Relaxed structures from a DFT study of a neutral Ge atom on In's site in clean InP(001)-2×4 with mixed dimers

They can include metastable forms and reference structures, such as a clean host or a free molecule. Learned potentials proposed many of the starting structures, and made any amorphous part.

A slab (GeH24In81P82, net moment 1 μB), relaxed in r2SCAN+rVV10 with the first 56 atoms held:
188
Lattice="16.6476 0 0 0 16.6476 0 0 0 27.5" pbc="T T F"
H 0.994 0 6
H 3.168 0 6
H 7.33 0 6
H 9.317 0 6
H 11.492 0 6
H 15.654 0 6
H 3.168 4.162 6
H 5.155 4.162 6
H 7.33 4.162 6
H 11.492 4.162 6
H 13.479 4.162 6
H 15.654 4.162 6
H 0.994 8.324 6
H 3.168 8.324 6
H 7.33 8.324 6
H 9.317 8.324 6
H 11.492 8.324 6
H 15.654 8.324 6
H 3.168 12.486 6
H 5.155 12.486 6
H 7.33 12.486 6
H 11.492 12.486 6
H 13.479 12.486 6
H 15.654 12.486 6
P 2.081 0 6.929
P 6.243 0 6.929
P 10.405 0 6.929
P 14.567 0 6.929
P 2.081 4.162 6.929
P 6.243 4.162 6.929
P 10.405 4.162 6.929
P 14.567 4.162 6.929
P 2.081 8.324 6.929
P 6.243 8.324 6.929
P 10.405 8.324 6.929
P 14.567 8.324 6.929
P 2.081 12.486 6.929
P 6.243 12.486 6.929
P 10.405 12.486 6.929
P 14.567 12.486 6.929
In 2.081 2.081 8.4
In 6.243 2.081 8.4
In 10.405 2.081 8.4
In 14.567 2.081 8.4
In 2.081 6.243 8.4
In 6.243 6.243 8.4
In 10.405 6.243 8.4
In 14.567 6.243 8.4
In 2.081 10.405 8.4
In 6.243 10.405 8.4
In 10.405 10.405 8.4
In 14.567 10.405 8.4
In 2.081 14.567 8.4
In 6.243 14.567 8.4
In 10.405 14.567 8.4
In 14.567 14.567 8.4
P 4.173 2.041 9.875
P 12.515 2.043 9.877
P 0.021 2.1 9.87
P 8.344 2.109 9.869
P 0.02 6.215 9.868
P 8.344 6.213 9.868
P 4.175 6.278 9.877
P 12.513 6.278 9.878
P 0.021 10.431 9.871
P 4.173 10.369 9.876
P 8.344 10.436 9.869
P 12.515 10.37 9.877
P 0.02 14.546 9.868
P 8.344 14.539 9.867
P 4.174 14.605 9.877
P 12.514 14.605 9.878
In 8.369 -0.001 11.315
In 4.178 4.158 11.309
In 12.56 4.158 11.311
In 0.045 8.321 11.318
In 8.369 8.324 11.31
In 4.178 12.487 11.31
In 12.561 12.488 11.311
In 0.046 16.645 11.33
In 4.225 0 11.401
In 12.61 0.001 11.399
In 0.094 4.157 11.356
In 8.419 4.162 11.367
In 4.226 8.325 11.396
In 12.61 8.325 11.394
In 0.094 12.492 11.357
In 8.419 12.49 11.368
P 6.317 0.001 12.831
P 10.47 0.001 12.786
P 2.134 4.159 12.846
P 6.28 4.154 12.757
P 10.506 4.155 12.804
P 14.653 4.159 12.803
P 2.106 8.315 12.836
P 6.317 8.331 12.825
P 10.469 8.331 12.78
P 2.133 12.494 12.848
P 6.28 12.489 12.758
P 10.507 12.489 12.804
P 14.654 12.495 12.805
P 2.109 16.642 12.849
P 14.68 8.316 12.879
P 14.677 16.644 12.891
In 6.282 6.219 14.241
In 10.498 6.246 14.242
In 2.09 2.087 14.326
In 6.309 2.103 14.266
In 10.471 2.076 14.267
In 14.69 2.113 14.325
In 2.082 6.23 14.327
In 14.697 6.206 14.327
In 2.082 10.409 14.306
In 6.307 10.435 14.259
In 10.472 10.408 14.259
In 14.697 10.435 14.306
In 6.288 14.543 14.26
In 14.686 14.535 14.343
In 2.094 14.56 14.344
In 10.492 14.57 14.261
P 4.213 2.111 15.724
P 8.39 2.103 15.725
P 12.568 2.11 15.724
P 4.201 6.211 15.722
P 8.39 6.212 15.65
P 12.579 6.212 15.722
P 4.201 10.434 15.701
P 12.579 10.434 15.701
P 8.39 10.468 15.713
P 8.39 14.541 15.681
P 4.212 14.538 15.75
P 12.569 14.539 15.75
P 0.066 2.109 15.903
P 0.066 6.221 15.918
P 0.066 10.405 15.889
P 0.066 14.549 15.922
In 4.196 0.015 17.146
In 12.597 0.015 17.148
In 4.139 8.334 17.109
In 8.387 8.315 17.06
In 12.653 8.334 17.11
In 8.387 16.623 17.128
In 4.237 4.159 17.239
In 8.394 4.192 17.191
In 12.533 4.159 17.238
In 4.249 12.459 17.242
In 8.394 12.531 17.239
In 12.522 12.46 17.24
In 0.064 0.017 17.394
In 0.064 8.323 17.409
In 0.071 12.459 17.435
In 0.071 4.159 17.473
P 6.281 8.292 18.449
P 10.502 8.292 18.441
P 6.299 16.578 18.561
P 10.485 16.579 18.552
P 6.364 4.2 18.713
P 10.416 4.2 18.72
P 6.349 12.51 18.747
P 10.431 12.511 18.754
P 2.21 0.06 18.851
P 14.575 0.059 18.861
P 2.243 4.139 18.928
P 14.536 4.138 18.918
P 2.214 8.348 18.86
P 14.57 8.348 18.869
P 2.22 12.418 18.902
P 14.56 12.417 18.892
In 3.239 14.579 19.833
In 13.542 14.575 19.833
In 3.358 6.272 19.894
In 13.425 6.268 19.893
In 3.468 2.068 20.011
In 13.314 2.071 20.009
In 6.473 10.281 20.028
In 10.31 10.277 20.025
In 3.467 10.359 20
In 13.315 10.362 20
In 6.473 2.007 20.056
In 10.311 2.003 20.055
In 6.256 6.365 20.161
In 10.529 6.369 20.16
In 6.05 14.6 20.315
In 10.731 14.605 20.313
In 8.39 15.774 21.36
Ge 8.392 7.291 21.531
P 8.392 9.652 21.621
P 8.392 1.661 21.714

A slab (GeH24In81P82, net moment 1 μB), relaxed in r2SCAN+rVV10 with the first 56 atoms held:
188
Lattice="16.6476 0 0 0 16.6476 0 0 0 27.5" pbc="T T F"
H 0.994 0 6
H 3.168 0 6
H 7.33 0 6
H 9.317 0 6
H 11.492 0 6
H 15.654 0 6
H 3.168 4.162 6
H 5.155 4.162 6
H 7.33 4.162 6
H 11.492 4.162 6
H 13.479 4.162 6
H 15.654 4.162 6
H 0.994 8.324 6
H 3.168 8.324 6
H 7.33 8.324 6
H 9.317 8.324 6
H 11.492 8.324 6
H 15.654 8.324 6
H 3.168 12.486 6
H 5.155 12.486 6
H 7.33 12.486 6
H 11.492 12.486 6
H 13.479 12.486 6
H 15.654 12.486 6
P 2.081 0 6.929
P 6.243 0 6.929
P 10.405 0 6.929
P 14.567 0 6.929
P 2.081 4.162 6.929
P 6.243 4.162 6.929
P 10.405 4.162 6.929
P 14.567 4.162 6.929
P 2.081 8.324 6.929
P 6.243 8.324 6.929
P 10.405 8.324 6.929
P 14.567 8.324 6.929
P 2.081 12.486 6.929
P 6.243 12.486 6.929
P 10.405 12.486 6.929
P 14.567 12.486 6.929
In 2.081 2.081 8.4
In 6.243 2.081 8.4
In 10.405 2.081 8.4
In 14.567 2.081 8.4
In 2.081 6.243 8.4
In 6.243 6.243 8.4
In 10.405 6.243 8.4
In 14.567 6.243 8.4
In 2.081 10.405 8.4
In 6.243 10.405 8.4
In 10.405 10.405 8.4
In 14.567 10.405 8.4
In 2.081 14.567 8.4
In 6.243 14.567 8.4
In 10.405 14.567 8.4
In 14.567 14.567 8.4
P 4.174 2.044 9.877
P 12.514 2.047 9.878
P 0.022 2.106 9.874
P 8.344 2.111 9.87
P 0.02 6.211 9.867
P 8.344 6.21 9.866
P 4.176 6.275 9.877
P 12.513 6.277 9.877
P 0.021 10.428 9.871
P 4.174 10.367 9.875
P 8.344 10.434 9.869
P 12.515 10.37 9.877
P 0.02 14.544 9.867
P 8.344 14.541 9.866
P 4.176 14.605 9.876
P 12.513 14.608 9.877
In 8.369 0 11.315
In 4.179 4.159 11.314
In 12.555 4.161 11.316
In 0.044 8.315 11.317
In 8.368 8.32 11.307
In 4.179 12.485 11.307
In 12.561 12.49 11.308
In 0.049 16.645 11.325
In 4.229 0.001 11.399
In 12.604 0.004 11.399
In 0.098 4.162 11.366
In 8.418 4.163 11.371
In 4.226 8.322 11.394
In 12.608 8.323 11.392
In 0.095 12.49 11.356
In 8.42 12.49 11.364
P 6.318 0.004 12.832
P 10.465 0.008 12.791
P 6.281 4.155 12.766
P 10.5 4.161 12.815
P 14.649 4.17 12.806
P 2.106 8.306 12.832
P 6.318 8.321 12.822
P 10.468 8.325 12.777
P 2.136 12.491 12.844
P 6.283 12.487 12.753
P 10.507 12.494 12.8
P 14.652 12.496 12.801
P 2.112 16.63 12.845
P 14.677 -0.001 12.878
P 2.14 4.167 12.86
P 14.677 8.315 12.876
In 6.312 10.428 14.246
In 10.477 10.407 14.244
In 2.091 2.076 14.314
In 6.316 2.104 14.274
In 10.458 2.081 14.278
In 14.682 2.112 14.312
In 6.279 6.217 14.254
In 14.684 6.215 14.336
In 10.487 6.252 14.259
In 2.078 10.401 14.294
In 14.694 10.434 14.3
In 6.283 14.542 14.253
In 14.696 14.542 14.33
In 2.107 14.55 14.35
In 10.49 14.573 14.261
In 2.098 6.239 14.35
P 4.211 2.085 15.716
P 12.565 2.119 15.718
P 8.379 6.222 15.676
P 12.567 6.226 15.743
P 4.203 10.418 15.675
P 12.574 10.435 15.695
P 8.397 10.452 15.699
P 8.381 14.545 15.676
P 12.579 14.556 15.732
P 8.385 2.123 15.754
P 4.216 6.226 15.762
P 4.223 14.506 15.762
P 0.061 2.091 15.879
P 0.061 6.229 15.917
P 0.064 10.416 15.874
P 0.071 14.545 15.915
In 12.606 0.026 17.14
In 8.392 8.328 17.087
In 4.178 8.369 17.145
In 12.616 8.355 17.131
In 4.208 16.638 17.143
In 8.385 16.623 17.132
In 4.236 4.13 17.226
In 8.385 4.216 17.237
In 12.509 4.157 17.243
In 4.24 12.407 17.246
In 8.393 12.516 17.206
In 12.555 12.475 17.21
In 0.065 0.01 17.386
In 0.045 4.142 17.43
In 0.058 8.342 17.395
In 0.084 12.46 17.439
P 10.484 8.274 18.514
P 6.309 8.37 18.541
P 10.493 16.594 18.543
P 6.301 16.521 18.574
P 6.326 4.21 18.726
P 6.36 12.361 18.734
P 10.45 12.581 18.686
P 2.214 0.044 18.841
P 10.42 4.237 18.756
P 2.211 8.419 18.837
P 14.58 0.068 18.854
P 2.199 4.08 18.885
P 14.54 4.113 18.899
P 14.566 8.401 18.86
P 2.238 12.384 18.895
P 14.565 12.415 18.883
In 3.173 6.265 19.768
In 13.519 6.278 19.832
In 3.23 14.55 19.802
In 13.556 14.575 19.811
Ge 6.265 10.288 19.94
In 10.173 10.379 19.92
In 3.456 2.045 20.014
In 6.461 1.989 20.036
In 10.28 2.015 20.037
In 13.303 2.062 20.029
In 13.268 10.397 20.053
In 5.963 6.315 20.277
In 10.697 6.347 20.319
In 3.332 10.368 20.323
In 6.039 14.495 20.318
In 10.75 14.63 20.308
In 8.289 7.516 21.265
In 8.369 15.734 21.327
P 8.119 10.083 21.44
P 8.371 1.623 21.697

A slab (GeH24In81P82, net moment 1 μB), relaxed in r2SCAN+rVV10 with the first 56 atoms held:
188
Lattice="16.6476 0 0 0 16.6476 0 0 0 27.5" pbc="T T F"
H 0.994 0 6
H 3.168 0 6
H 7.33 0 6
H 9.317 0 6
H 11.492 0 6
H 15.654 0 6
H 3.168 4.162 6
H 5.155 4.162 6
H 7.33 4.162 6
H 11.492 4.162 6
H 13.479 4.162 6
H 15.654 4.162 6
H 0.994 8.324 6
H 3.168 8.324 6
H 7.33 8.324 6
H 9.317 8.324 6
H 11.492 8.324 6
H 15.654 8.324 6
H 3.168 12.486 6
H 5.155 12.486 6
H 7.33 12.486 6
H 11.492 12.486 6
H 13.479 12.486 6
H 15.654 12.486 6
P 2.081 0 6.929
P 6.243 0 6.929
P 10.405 0 6.929
P 14.567 0 6.929
P 2.081 4.162 6.929
P 6.243 4.162 6.929
P 10.405 4.162 6.929
P 14.567 4.162 6.929
P 2.081 8.324 6.929
P 6.243 8.324 6.929
P 10.405 8.324 6.929
P 14.567 8.324 6.929
P 2.081 12.486 6.929
P 6.243 12.486 6.929
P 10.405 12.486 6.929
P 14.567 12.486 6.929
In 2.081 2.081 8.4
In 6.243 2.081 8.4
In 10.405 2.081 8.4
In 14.567 2.081 8.4
In 2.081 6.243 8.4
In 6.243 6.243 8.4
In 10.405 6.243 8.4
In 14.567 6.243 8.4
In 2.081 10.405 8.4
In 6.243 10.405 8.4
In 10.405 10.405 8.4
In 14.567 10.405 8.4
In 2.081 14.567 8.4
In 6.243 14.567 8.4
In 10.405 14.567 8.4
In 14.567 14.567 8.4
P 4.174 2.042 9.875
P 12.515 2.042 9.877
P 0.02 2.1 9.869
P 8.345 2.108 9.868
P 0.02 6.217 9.868
P 8.345 6.214 9.867
P 4.176 6.281 9.876
P 12.513 6.279 9.879
P 0.02 10.433 9.87
P 4.173 10.372 9.875
P 8.344 10.438 9.868
P 12.515 10.372 9.877
P 0.021 14.539 9.87
P 8.344 14.538 9.869
P 4.176 14.603 9.878
P 12.512 14.601 9.881
In 4.179 4.16 11.307
In 12.563 4.158 11.31
In 0.042 8.325 11.316
In 8.37 8.326 11.307
In 4.179 12.486 11.315
In 12.555 12.484 11.319
In 0.049 16.642 11.324
In 8.37 16.646 11.315
In 4.229 0 11.399
In 12.606 0 11.4
In 0.092 4.158 11.354
In 8.421 4.162 11.363
In 4.225 8.328 11.393
In 12.609 8.328 11.393
In 0.093 12.486 11.365
In 8.418 12.489 11.371
P 6.32 0.006 12.832
P 10.466 0.003 12.791
P 2.133 4.159 12.84
P 6.284 4.154 12.752
P 10.508 4.154 12.802
P 14.653 4.165 12.805
P 2.103 8.324 12.83
P 6.319 8.339 12.819
P 10.469 8.335 12.779
P 6.282 12.486 12.765
P 10.499 12.482 12.817
P 14.648 12.486 12.812
P 2.112 16.645 12.844
P 14.677 8.316 12.879
P 2.136 12.491 12.856
P 14.68 16.633 12.881
In 6.285 6.224 14.225
In 10.509 6.247 14.234
In 2.108 2.088 14.323
In 6.311 2.108 14.268
In 10.463 2.081 14.272
In 14.702 2.104 14.305
In 2.071 6.236 14.31
In 14.696 6.212 14.334
In 2.093 10.406 14.319
In 6.308 10.432 14.269
In 10.456 10.399 14.276
In 14.684 10.426 14.317
In 6.286 14.547 14.257
In 14.682 14.531 14.342
In 2.089 14.565 14.339
In 10.487 14.571 14.264
P 8.396 6.225 15.632
P 4.224 2.132 15.731
P 8.385 2.128 15.741
P 12.581 2.086 15.698
P 4.197 6.217 15.685
P 12.577 6.214 15.733
P 4.212 10.42 15.723
P 8.378 10.445 15.749
P 12.562 10.42 15.718
P 8.384 14.548 15.685
P 4.208 14.553 15.741
P 12.566 14.528 15.75
P 0.076 2.1 15.884
P 0.069 6.226 15.918
P 0.063 10.409 15.888
P 0.062 14.55 15.92
In 4.204 0.029 17.139
In 12.604 0.007 17.141
In 4.137 8.296 17.118
In 8.392 8.283 17.098
In 12.603 8.329 17.142
In 8.382 16.636 17.128
In 12.564 4.128 17.206
In 4.231 4.205 17.236
In 8.406 4.235 17.199
In 4.236 12.475 17.224
In 8.382 12.535 17.237
In 12.512 12.453 17.248
In 0.061 0.02 17.389
In 0.113 4.146 17.45
In 0.076 8.332 17.408
In 0.047 12.462 17.435
P 6.266 8.188 18.506
P 10.478 8.233 18.542
P 10.488 16.567 18.541
P 6.3 0.001 18.566
P 10.458 4.174 18.679
P 6.355 4.342 18.711
P 6.328 12.515 18.725
P 2.21 0.064 18.843
P 2.228 8.323 18.848
P 10.418 12.52 18.756
P 14.575 0.053 18.858
P 14.577 4.089 18.883
P 2.266 4.161 18.906
P 14.568 8.382 18.863
P 2.204 12.443 18.889
P 14.543 12.407 18.902
In 13.556 6.241 19.826
In 3.239 14.592 19.832
In 13.534 14.573 19.833
In 3.398 10.363 19.945
In 10.291 1.998 20.02
In 3.44 2.093 19.969
In 13.31 2.059 20.019
Ge 5.998 6.344 20.024
In 6.353 10.295 20.045
In 10.22 10.301 20.031
In 13.273 10.369 20.046
In 6.421 2.101 20.072
In 3.146 6.274 20.229
In 10.736 6.219 20.261
In 6.05 14.623 20.289
In 10.721 14.616 20.323
In 8.305 7.335 21.101
In 8.373 15.811 21.343
P 8.379 1.701 21.691
P 8.286 9.838 21.656

A slab (GeH24In81P82, net moment 1 μB), relaxed in r2SCAN+rVV10 with the first 56 atoms held:
188
Lattice="16.6476 0 0 0 16.6476 0 0 0 27.5" pbc="T T F"
H 0.994 0 6
H 3.168 0 6
H 7.33 0 6
H 9.317 0 6
H 11.492 0 6
H 15.654 0 6
H 3.168 4.162 6
H 5.155 4.162 6
H 7.33 4.162 6
H 11.492 4.162 6
H 13.479 4.162 6
H 15.654 4.162 6
H 0.994 8.324 6
H 3.168 8.324 6
H 7.33 8.324 6
H 9.317 8.324 6
H 11.492 8.324 6
H 15.654 8.324 6
H 3.168 12.486 6
H 5.155 12.486 6
H 7.33 12.486 6
H 11.492 12.486 6
H 13.479 12.486 6
H 15.654 12.486 6
P 2.081 0 6.929
P 6.243 0 6.929
P 10.405 0 6.929
P 14.567 0 6.929
P 2.081 4.162 6.929
P 6.243 4.162 6.929
P 10.405 4.162 6.929
P 14.567 4.162 6.929
P 2.081 8.324 6.929
P 6.243 8.324 6.929
P 10.405 8.324 6.929
P 14.567 8.324 6.929
P 2.081 12.486 6.929
P 6.243 12.486 6.929
P 10.405 12.486 6.929
P 14.567 12.486 6.929
In 2.081 2.081 8.4
In 6.243 2.081 8.4
In 10.405 2.081 8.4
In 14.567 2.081 8.4
In 2.081 6.243 8.4
In 6.243 6.243 8.4
In 10.405 6.243 8.4
In 14.567 6.243 8.4
In 2.081 10.405 8.4
In 6.243 10.405 8.4
In 10.405 10.405 8.4
In 14.567 10.405 8.4
In 2.081 14.567 8.4
In 6.243 14.567 8.4
In 10.405 14.567 8.4
In 14.567 14.567 8.4
P 4.174 2.041 9.874
P 12.514 2.042 9.877
P 0.019 2.101 9.869
P 8.345 2.106 9.867
P 0.02 6.216 9.866
P 8.345 6.214 9.867
P 4.176 6.28 9.877
P 12.513 6.279 9.879
P 0.02 10.433 9.869
P 4.174 10.372 9.875
P 8.345 10.44 9.867
P 12.515 10.373 9.877
P 0.02 14.539 9.869
P 8.344 14.538 9.868
P 4.175 14.603 9.879
P 12.515 14.603 9.883
In 4.181 4.158 11.307
In 12.557 4.158 11.311
In 0.042 8.323 11.314
In 8.374 8.328 11.305
In 4.179 12.485 11.316
In 12.562 12.485 11.32
In 0.042 16.642 11.323
In 8.369 16.644 11.315
In 4.226 0 11.4
In 12.609 0.002 11.403
In 0.091 4.159 11.354
In 8.424 4.16 11.362
In 4.229 8.328 11.393
In 12.606 8.329 11.393
In 0.093 12.487 11.364
In 8.419 12.49 11.372
P 6.287 4.148 12.749
P 6.317 0.001 12.832
P 10.466 0.005 12.789
P 2.133 4.159 12.839
P 10.505 4.157 12.808
P 14.649 4.161 12.802
P 2.105 8.322 12.826
P 6.324 8.34 12.818
P 10.468 8.333 12.783
P 6.282 12.487 12.766
P 10.505 12.487 12.811
P 14.655 12.484 12.818
P 2.104 16.639 12.839
P 14.677 8.321 12.874
P 2.134 12.489 12.854
P 14.68 16.643 12.89
In 6.304 6.221 14.216
In 10.498 6.249 14.248
In 2.087 2.082 14.313
In 6.312 2.103 14.267
In 10.462 2.08 14.274
In 14.696 2.113 14.323
In 2.085 6.237 14.309
In 14.68 6.213 14.319
In 2.089 10.402 14.315
In 6.315 10.434 14.27
In 10.468 10.406 14.27
In 14.699 10.422 14.325
In 6.279 14.545 14.264
In 14.686 14.535 14.343
In 2.088 14.561 14.34
In 10.489 14.573 14.262
P 4.205 2.106 15.707
P 8.384 2.121 15.741
P 12.571 2.101 15.713
P 4.219 6.212 15.676
P 8.39 6.225 15.656
P 12.574 6.221 15.735
P 4.208 10.423 15.71
P 12.573 10.423 15.715
P 8.392 10.457 15.738
P 8.384 14.549 15.681
P 12.568 14.537 15.747
P 4.2 14.544 15.751
P 0.074 2.113 15.904
P 0.06 6.226 15.889
P 0.077 10.391 15.907
P 0.065 14.548 15.923
In 4.184 0.025 17.145
In 12.598 0.012 17.144
In 4.211 8.297 17.096
In 8.402 8.307 17.1
In 12.613 8.336 17.145
In 8.38 16.631 17.131
In 12.535 4.146 17.223
In 4.251 4.177 17.192
In 8.389 4.219 17.212
In 4.231 12.46 17.232
In 8.389 12.54 17.237
In 12.523 12.46 17.238
In 0.067 0.019 17.394
In 0.068 4.182 17.449
In 0.063 8.296 17.412
In 0.067 12.458 17.439
P 6.301 8.278 18.515
P 10.49 8.251 18.533
P 10.484 16.573 18.547
P 6.285 16.586 18.561
P 6.323 4.209 18.698
P 10.434 4.201 18.709
P 6.327 12.545 18.723
P 10.432 12.522 18.744
P 2.268 8.208 18.819
P 2.206 0.098 18.854
P 14.575 0.057 18.856
P 14.55 4.12 18.899
P 2.271 4.264 18.871
P 14.57 8.364 18.876
P 2.214 12.39 18.903
P 14.555 12.416 18.893
In 3.221 14.584 19.827
In 13.541 14.575 19.83
In 13.478 6.256 19.864
In 6.481 2.024 20.031
In 10.302 2.007 20.029
In 3.456 2.147 20.024
In 13.316 2.063 20.015
Ge 2.997 6.255 19.991
In 3.447 10.292 20.004
In 6.452 10.346 20.025
In 10.259 10.309 20.035
In 13.298 10.376 20.035
In 5.844 6.297 20.18
In 10.627 6.28 20.289
In 6.035 14.612 20.315
In 10.729 14.607 20.313
In 8.213 7.407 21.312
In 8.384 15.779 21.35
P 8.389 1.669 21.696
P 8.34 9.947 21.692

A slab (GeH24In81P82, net moment 1 μB), relaxed in r2SCAN+rVV10 with the first 56 atoms held:
188
Lattice="16.6476 0 0 0 16.6476 0 0 0 27.5" pbc="T T F"
H 0.994 0 6
H 3.168 0 6
H 7.33 0 6
H 9.317 0 6
H 11.492 0 6
H 15.654 0 6
H 3.168 4.162 6
H 5.155 4.162 6
H 7.33 4.162 6
H 11.492 4.162 6
H 13.479 4.162 6
H 15.654 4.162 6
H 0.994 8.324 6
H 3.168 8.324 6
H 7.33 8.324 6
H 9.317 8.324 6
H 11.492 8.324 6
H 15.654 8.324 6
H 3.168 12.486 6
H 5.155 12.486 6
H 7.33 12.486 6
H 11.492 12.486 6
H 13.479 12.486 6
H 15.654 12.486 6
P 2.081 0 6.929
P 6.243 0 6.929
P 10.405 0 6.929
P 14.567 0 6.929
P 2.081 4.162 6.929
P 6.243 4.162 6.929
P 10.405 4.162 6.929
P 14.567 4.162 6.929
P 2.081 8.324 6.929
P 6.243 8.324 6.929
P 10.405 8.324 6.929
P 14.567 8.324 6.929
P 2.081 12.486 6.929
P 6.243 12.486 6.929
P 10.405 12.486 6.929
P 14.567 12.486 6.929
In 2.081 2.081 8.4
In 6.243 2.081 8.4
In 10.405 2.081 8.4
In 14.567 2.081 8.4
In 2.081 6.243 8.4
In 6.243 6.243 8.4
In 10.405 6.243 8.4
In 14.567 6.243 8.4
In 2.081 10.405 8.4
In 6.243 10.405 8.4
In 10.405 10.405 8.4
In 14.567 10.405 8.4
In 2.081 14.567 8.4
In 6.243 14.567 8.4
In 10.405 14.567 8.4
In 14.567 14.567 8.4
P 0.02 2.103 9.867
P 4.178 2.052 9.881
P 8.344 2.111 9.869
P 12.512 2.052 9.882
P 0.02 6.214 9.866
P 8.344 6.211 9.864
P 4.177 6.275 9.875
P 12.512 6.276 9.876
P 0.021 10.428 9.868
P 4.175 10.37 9.875
P 8.344 10.439 9.866
P 12.514 10.371 9.876
P 0.02 14.538 9.867
P 8.344 14.539 9.87
P 4.18 14.6 9.881
P 12.51 14.6 9.882
In 8.369 0.002 11.314
In 4.191 4.168 11.327
In 12.548 4.168 11.328
In 0.045 8.32 11.316
In 8.369 8.324 11.296
In 4.189 12.481 11.32
In 12.55 12.481 11.321
In 0.045 16.645 11.318
In 4.231 0.003 11.396
In 12.605 0.003 11.395
In 0.095 4.158 11.357
In 8.419 4.163 11.366
In 4.221 8.322 11.388
In 12.615 8.323 11.386
In 0.095 12.483 11.358
In 8.419 12.488 11.369
P 6.32 0.014 12.831
P 10.466 0.015 12.786
P 2.137 4.161 12.845
P 6.301 4.175 12.783
P 10.486 4.176 12.828
P 14.651 4.162 12.802
P 2.107 8.312 12.83
P 6.318 8.33 12.809
P 10.468 8.33 12.764
P 2.139 12.486 12.845
P 6.295 12.472 12.78
P 10.492 12.473 12.825
P 14.648 12.487 12.802
P 2.109 16.638 12.829
P 14.679 8.313 12.874
P 14.677 16.639 12.873
In 6.287 14.551 14.25
In 2.096 2.077 14.311
In 6.317 2.111 14.28
In 10.463 2.085 14.28
In 14.683 2.103 14.31
In 2.079 6.233 14.329
In 6.291 6.25 14.261
In 14.703 6.208 14.328
In 10.491 6.277 14.26
In 2.098 10.4 14.304
In 6.306 10.406 14.271
In 10.476 10.379 14.27
In 14.683 10.426 14.304
In 14.695 14.536 14.326
In 2.085 14.561 14.327
In 10.493 14.578 14.25
P 4.211 2.114 15.715
P 12.569 2.112 15.715
P 8.39 2.163 15.747
P 4.208 6.197 15.714
P 12.573 6.198 15.713
P 8.391 6.36 15.739
P 4.213 10.415 15.713
P 12.568 10.415 15.712
P 8.39 14.535 15.664
P 4.203 14.551 15.723
P 12.578 14.552 15.722
P 8.392 10.336 15.774
P 0.066 2.08 15.866
P 0.067 6.211 15.916
P 0.067 10.414 15.859
P 0.067 14.537 15.913
In 4.19 0.019 17.134
In 12.603 0.018 17.136
In 4.248 8.296 17.114
Ge 8.389 8.326 17.066
In 12.546 8.296 17.114
In 8.388 16.639 17.115
In 4.223 4.157 17.247
In 12.545 4.157 17.245
In 4.242 12.478 17.205
In 8.394 12.52 17.22
In 12.529 12.479 17.203
In 8.393 4.26 17.26
In 0.065 0.008 17.381
In 0.071 4.115 17.441
In 0.065 8.341 17.372
In 0.071 12.446 17.428
P 6.474 8.257 18.417
P 10.312 8.257 18.409
P 6.296 16.585 18.541
P 10.488 16.585 18.532
P 6.332 4.219 18.722
P 10.447 4.218 18.729
P 6.339 12.546 18.689
P 10.441 12.546 18.695
P 2.207 0.047 18.838
P 14.579 0.044 18.847
P 2.251 8.335 18.786
P 14.535 8.336 18.795
P 2.22 4.111 18.889
P 14.558 4.112 18.878
P 2.23 12.414 18.888
P 14.549 12.415 18.877
In 3.245 14.576 19.826
In 13.534 14.572 19.829
In 3.489 10.329 19.893
In 13.294 10.334 19.891
In 6.464 2.014 20.038
In 10.331 2.008 20.04
In 3.449 2.067 19.994
In 13.336 2.07 19.986
In 6.484 10.338 19.984
In 10.301 10.334 19.983
In 13.632 6.249 20.07
In 3.144 6.252 20.076
In 6.065 6.315 20.27
In 10.713 6.319 20.268
In 6.058 14.609 20.291
In 10.721 14.613 20.289
In 8.388 7.515 21.283
In 8.389 15.782 21.342
P 8.395 1.664 21.689
P 8.392 10.042 21.664
